Relaxed structures from a DFT study of an O vacancy near the interface of amorphous Al2O3 on β-Ga2O3(-201)

They can include metastable forms and reference structures, such as a clean host or a free molecule. Learned potentials proposed many of the starting structures, and made any amorphous part.

A reaction's end (Al48Ga60HO161, charge +1), relaxed in HSE06:
270
Lattice="10.5862 0 0 0.3246 10.5813 0 0 0 25.3893" pbc="T T T"
Al 0.532 9.844 0.095
Ga 6.075 8.764 0.183
Ga 9.686 2.63 0.328
Ga 1.651 4.375 0.301
Ga 3.774 6.735 0.309
Ga 7.996 0.233 0.464
O 3.369 4.937 0.768
O 5.516 7.06 0.868
O 6.87 1.669 1.018
O 0.935 2.817 1.014
O 0.369 5.63 1.106
O 7.663 9.206 1.077
O 4.799 10.01 1.113
O 9.706 0.422 1.172
O 6.096 4.149 1.21
O 8.362 6.302 1.246
O 3.895 1.926 1.255
O 2.638 7.738 1.316
O 10.515 8.49 1.327
O 1.905 10.468 1.306
O 8.773 3.637 1.532
Ga 4.279 3.879 2.11
Ga 1.998 1.705 2.16
Ga 6.455 6.011 2.154
Ga 8.696 8.105 2.239
Ga 3.201 9.33 2.207
Ga 1.052 7.214 2.254
Ga 4.931 0.851 2.517
Ga 7.263 3.016 2.505
Ga 9.378 5.096 2.58
Ga 10.847 10.172 2.674
O 2.745 3.275 3.134
O 4.889 5.405 3.153
O 7.118 7.486 3.228
O 3.261 0.435 3.335
O 5.52 2.56 3.312
O 9.892 6.806 3.33
O 7.603 4.763 3.412
O 4.285 8.264 3.45
O 1.484 8.898 3.428
O 0.617 1.176 3.452
O 2.073 6.089 3.454
O 9.254 9.528 3.479
O 6.452 10.351 3.478
O 8.325 1.831 3.557
O 10.518 4.008 3.609
Ga 3.761 6.586 4.016
Ga 1.659 4.414 4.09
Ga 5.971 8.645 4.062
Ga 7.785 0.185 4.166
Ga 9.998 2.34 4.156
Ga 3.172 0.561 5.199
Ga 5.379 2.688 5.203
Ga 9.754 6.931 5.202
Ga 7.545 4.826 5.271
Ga 1.378 8.994 5.277
O 4.891 0.997 5.698
O 7.078 3.116 5.735
O 9.261 5.246 5.748
O 0.86 7.318 5.764
O 3.064 9.466 5.77
O 4.226 3.88 5.945
O 3.663 6.656 5.902
O 5.858 8.775 5.927
O 7.678 0.307 5.999
O 2.047 1.76 5.982
O 9.861 2.425 6.002
O 1.502 4.527 5.951
O 6.394 6.017 5.986
O 8.6 8.102 5.987
O 10.788 10.209 5.992
Ga 0.492 1.175 7.003
Ga 8.099 2.066 7.028
Ga 2.676 3.293 6.988
Ga 10.285 4.176 7.009
Ga 4.844 5.422 6.972
Ga 1.896 6.271 6.991
Ga 7.043 7.541 6.997
Ga 4.087 8.397 6.986
Ga 9.226 9.634 7.007
Ga 6.245 10.528 6.994
O 9.305 0.811 8.014
O 6.531 1.493 7.994
O 0.906 2.934 8.006
O 8.715 3.613 8.007
O 3.105 5.054 8.002
O 0.339 5.699 8.007
O 5.271 7.171 8
O 2.518 7.819 7.977
O 7.45 9.275 8.009
O 4.701 9.947 7.983
O 1.535 0.096 8.223
O 3.719 2.223 8.208
O 5.892 4.35 8.216
O 8.082 6.455 8.229
O 10.267 8.555 8.227
Ga 3.225 0.548 8.778
Ga 5.394 2.681 8.801
Ga 7.571 4.795 8.819
Ga 9.773 6.883 8.807
Ga 1.373 8.997 8.789
Ga 9.201 0.912 9.877
Ga 0.793 3.046 9.871
Ga 2.988 5.152 9.878
Ga 5.178 7.257 9.871
Ga 7.354 9.367 9.876
O 0.313 1.357 10.411
O 2.497 3.467 10.405
O 4.682 5.585 10.437
O 6.871 7.686 10.431
O 9.046 9.809 10.421
O 3.124 0.642 10.633
O 8.042 2.109 10.642
O 10.218 4.236 10.639
O 4.01 8.439 10.63
O 1.26 9.093 10.644
O 6.19 10.571 10.623
O 5.298 2.772 10.66
O 7.476 4.892 10.68
O 1.833 6.336 10.673
O 9.673 6.99 10.669
Ga 1.355 0.277 11.64
Ga 6.483 1.526 11.649
Ga 4.643 9.983 11.629
Ga 3.534 2.407 11.672
Ga 8.669 3.654 11.661
Ga 5.702 4.525 11.718
Ga 0.262 5.761 11.688
Ga 7.894 6.626 11.723
Ga 2.459 7.869 11.665
Ga 10.088 8.731 11.676
O 1.984 1.808 12.636
O 10.704 10.285 12.626
O 4.733 1.163 12.717
O 6.928 3.287 12.738
O 4.127 3.956 12.66
O 6.324 6.064 12.703
O 8.527 8.172 12.663
O 2.878 9.604 12.669
O 7.517 0.442 12.842
O 9.712 2.576 12.839
O 9.117 5.402 12.777
O 0.685 7.524 12.784
O 5.68 8.906 12.836
O 1.298 4.671 12.852
O 3.464 6.837 12.95
Ga 9.216 0.897 13.342
Ga 0.821 2.995 13.388
Ga 7.364 9.345 13.407
Ga 2.965 5.144 13.451
Ga 5.161 7.264 13.461
Al 2.8 9.698 14.436
Al 4.675 1.179 14.517
Al 6.885 3.35 14.533
Al 9.14 5.455 14.598
Al 0.566 7.603 14.595
O 4.454 10.124 14.948
O 6.301 1.728 15.007
O 1.3 0.206 15.138
O 8.542 3.834 15.084
O 0.191 5.934 15.11
O 2.172 8.197 15.147
O 9.092 0.951 15.181
O 0.746 2.875 15.214
O 5.666 4.5 15.202
O 7.269 9.459 15.249
O 3.531 2.275 15.349
O 2.879 5.005 15.257
O 8.017 6.639 15.311
O 5.342 7.345 15.305
O 9.989 8.712 15.39
Al 6.436 6.039 15.91
Al 1.868 1.674 15.989
Al 7.318 0.625 16.097
Al 4.068 3.862 16.082
Al 9.652 2.677 16.197
Al 5.572 9.016 16.157
Al 10.507 10.31 16.153
Al 1.367 5.104 16.426
Al 8.463 8.247 16.408
Al 2.352 8.258 16.946
O 5.66 0.077 17.07
O 0.121 1.322 17.113
O 7.987 2.187 17.082
O 10.49 4.119 17.169
O 8.734 10.155 17.22
O 1.507 6.732 17.324
O 6.756 8.026 17.324
O 3.958 8.999 17.257
O 2.671 4.147 17.427
O 6.922 5.204 17.381
O 1.051 9.4 17.422
O 2.626 0.989 17.527
O 5.109 3.466 17.643
O 9.3 7.129 17.689
Al 4.106 0.089 17.91
Al 6.974 3.357 18.062
Al 1.108 0.357 18.233
Al 8.193 5.894 18.351
Al 0.319 7.331 18.64
Al 3.844 4.078 18.702
Al 7.793 0.512 18.774
Al 10.201 4.044 18.888
O 8.454 4.204 18.961
Al 6.63 8.218 19.09
O 6.623 1.877 19.165
O 10.687 5.676 19.533
O 2.128 7.823 19.605
O 4.367 0.388 19.669
O 4.222 5.505 19.662
O 7.462 6.744 19.724
O 4.939 8.294 19.712
O 7.551 9.584 19.667
O 0.449 2.803 19.829
O 1.17 0.089 19.901
O 9.126 0.632 19.89
O 10.313 8.503 19.862
O 3.519 2.898 19.977
Al 3.638 7.115 20.099
Al 5.223 2.009 20.27
Al 1.95 3.018 20.747
Al 10.568 1.202 20.813
Al 1.248 8.999 20.785
Al 9.062 9.506 20.761
Al 4.402 9.653 20.791
O 5.839 3.659 21.013
Al 5.05 5.248 21.345
Al 0.311 5.74 21.276
Al 7.984 6.426 21.393
O 1.663 4.586 21.603
O 2.895 9.348 21.75
O 9.224 5.15 21.829
O 4.116 6.812 21.786
O 10.614 10.123 21.83
O 1.616 1.746 21.862
O 8.63 7.983 21.877
O 5.406 1.411 21.975
O 0.879 7.249 21.967
O 6.429 6.171 22.139
O 5.498 9.269 22.12
O 9.525 2.125 22.319
O 8.144 10.435 22.331
Al 6.149 0.006 22.75
Al 5.571 3.057 22.753
O 4.28 4.374 22.751
Al 5.478 7.585 22.847
Al 9.361 0.464 23.049
Al 8.904 3.683 22.972
Al 2.618 4.682 23.115
Al 3.096 9.289 23.537
Al 1.919 1.635 23.556
O 7.201 3.467 23.601
Al 8.581 8.378 23.601
Al 0.911 7.294 23.698
O 6.901 8.012 24.003
O 3.135 0.409 24.052
O 2.085 3.303 24.086
O 0.472 0.734 24.168
O 1.96 5.935 24.191
O 9.794 7.159 24.236
O 4.218 8.011 24.19
O 1.532 8.832 24.275
O 5.091 2.444 24.406
O 9.679 4.368 24.429
O 9.392 9.816 24.403
O 6.243 10.546 24.509
H 10.456 1.444 24.577
Al 4.481 0.917 25.173
Al 6.503 3.047 25.242
Al 9.534 5.843 25.371
